Relaxed structures: P-3m1 Pd3P2S8(0001) on P63/mmc BN(0001)

1 cell of Pd3P2S8(0001) on 7 of BN(0001), with [1-210] along [5-4-10]; the film is strained by −3.5% and −3.5% in the plane and +2.8% along its normal. The learned potential PET-MAD placed the film on the substrate, for up to three pairs of terminations. DFT then relaxed up to 6 Å on each side of the interface, with the rest of the substrate held and the rest of the film rigid, and the same atoms of each slab alone.

The interface (42 B, 42 N, 6 P, 9 Pd and 24 S atoms), relaxed in r2SCAN+rVV10:
123
Lattice="-1.2511 6.5011 0 -5.0046 -4.3341 0 0 0 57.6" pbc="T T F"
B -4.988 -2.889 7.137
N -4.988 -1.444 7.137
N -2.486 -1.444 7.137
B -3.737 -0.722 7.137
B -1.234 -0.722 7.137
N -3.737 0.723 7.137
N -1.235 0.723 7.137
B -4.988 1.445 7.137
B -2.486 1.445 7.137
N -4.988 2.89 7.137
N -2.486 2.89 7.137
B -3.737 3.612 7.137
B -1.234 3.612 7.137
N -1.235 5.057 7.137
N -5.014 -2.898 10.46
B -5.014 -1.454 10.46
B -2.512 -1.454 10.46
N -3.763 -0.732 10.46
N -1.261 -0.731 10.46
B -3.763 0.713 10.46
B -1.261 0.713 10.46
N -5.014 1.436 10.46
N -2.512 1.436 10.46
B -5.014 2.88 10.46
B -2.512 2.88 10.46
N -3.763 3.603 10.46
N -1.261 3.603 10.46
B -1.261 5.047 10.46
B -5.005 -2.889 13.829
N -5.005 -1.445 13.829
N -2.502 -1.445 13.829
B -3.753 -0.722 13.829
B -1.251 -0.722 13.829
N -3.753 0.722 13.829
N -1.251 0.722 13.829
B -5.005 1.445 13.829
B -2.502 1.445 13.829
N -5.005 2.889 13.829
N -2.502 2.889 13.829
B -3.753 3.612 13.829
B -1.251 3.612 13.829
N -1.251 5.056 13.829
N -5.005 -2.889 17.064
B -5.005 -1.445 17.064
B -2.502 -1.445 17.064
N -3.753 -0.722 17.064
N -1.251 -0.722 17.064
B -3.753 0.722 17.064
B -1.251 0.722 17.064
N -5.005 1.445 17.064
N -2.502 1.445 17.064
B -5.005 2.889 17.064
B -2.502 2.889 17.064
N -3.753 3.612 17.064
N -1.251 3.612 17.064
B -1.251 5.056 17.064
B -5.031 -2.87 20.39
N -5.03 -1.425 20.39
N -2.528 -1.425 20.39
B -3.779 -0.703 20.39
B -1.277 -0.703 20.39
N -3.779 0.742 20.391
N -1.277 0.742 20.39
B -5.03 1.465 20.391
B -2.528 1.465 20.39
N -5.03 2.909 20.391
N -2.528 2.909 20.391
B -3.779 3.632 20.39
B -1.277 3.631 20.39
N -1.277 5.076 20.39
N -5.086 -2.839 23.703
B -5.086 -1.394 23.707
B -2.584 -1.395 23.688
N -3.834 -0.672 23.704
N -1.333 -0.672 23.668
B -3.835 0.773 23.705
B -1.332 0.774 23.687
N -5.086 1.495 23.706
N -2.583 1.495 23.704
B -5.086 2.94 23.706
B -2.584 2.94 23.705
N -3.835 3.662 23.705
N -1.332 3.663 23.706
B -1.332 5.107 23.69
S -1.424 -0.58 26.804
P -1.429 -0.575 28.7
S -3.219 -0.918 29.779
S -0.834 1.148 29.778
S -1.488 4.55 29.782
Pd -2.68 0.87 31.193
Pd -5.811 1.955 31.195
Pd -3.307 4.124 31.195
S -3.877 -2.804 32.606
S -4.53 0.591 32.605
S -2.14 2.661 32.605
P -3.933 2.316 33.674
S -1.436 -0.575 34.258
S -3.935 2.315 35.582
P -1.434 -0.574 36.166
S -3.224 -0.916 37.236
S -0.834 1.147 37.234
S -1.493 4.548 37.234
Pd -2.684 0.871 38.651
Pd -5.811 1.954 38.651
Pd -3.309 4.121 38.651
S -3.873 -2.807 40.068
S -4.533 0.596 40.068
S -2.142 2.656 40.066
P -3.933 2.316 41.14
S -1.436 -0.575 41.724
S -3.935 2.315 43.048
P -1.434 -0.574 43.632
S -3.23 -0.918 44.697
S -0.836 1.153 44.699
S -1.489 4.544 44.7
Pd -2.687 0.872 46.102
Pd -5.814 1.953 46.104
Pd -3.314 4.121 46.102
S -3.881 -2.806 47.514
S -4.534 0.59 47.511
S -2.145 2.662 47.51
P -3.937 2.316 48.589
S -3.933 2.309 50.487

The strained slab of P-3m1 Pd3P2S8(0001) alone (6 P, 9 Pd and 24 S atoms), relaxed in r2SCAN+rVV10:
39
Lattice="-1.2511 6.5011 0 -5.0046 -4.3341 0 0 0 38.4" pbc="T T F"
S -1.436 -0.572 7.352
P -1.435 -0.571 9.243
S -3.223 -0.914 10.329
S -0.84 1.149 10.328
S -1.494 4.555 10.329
Pd -2.684 0.872 11.743
Pd -5.818 1.958 11.743
Pd -3.31 4.129 11.744
S -3.88 -2.802 13.154
S -4.535 0.594 13.153
S -2.144 2.664 13.154
P -3.937 2.318 14.221
S -1.44 -0.573 14.805
S -3.939 2.317 16.129
P -1.438 -0.572 16.713
S -3.228 -0.914 17.784
S -0.839 1.149 17.782
S -1.497 4.55 17.782
Pd -2.688 0.873 19.198
Pd -5.815 1.956 19.198
Pd -3.313 4.123 19.199
S -3.877 -2.805 20.615
S -4.537 0.597 20.616
S -2.147 2.658 20.614
P -3.937 2.318 21.688
S -1.44 -0.573 22.272
S -3.939 2.317 23.596
P -1.438 -0.572 24.18
S -3.234 -0.916 25.244
S -0.84 1.154 25.246
S -1.493 4.546 25.247
Pd -2.691 0.874 26.649
Pd -3.318 4.123 26.649
Pd -5.818 1.955 26.651
S -3.885 -2.804 28.061
S -4.538 0.592 28.058
S -2.149 2.664 28.057
P -3.941 2.317 29.136
S -3.938 2.311 31.035
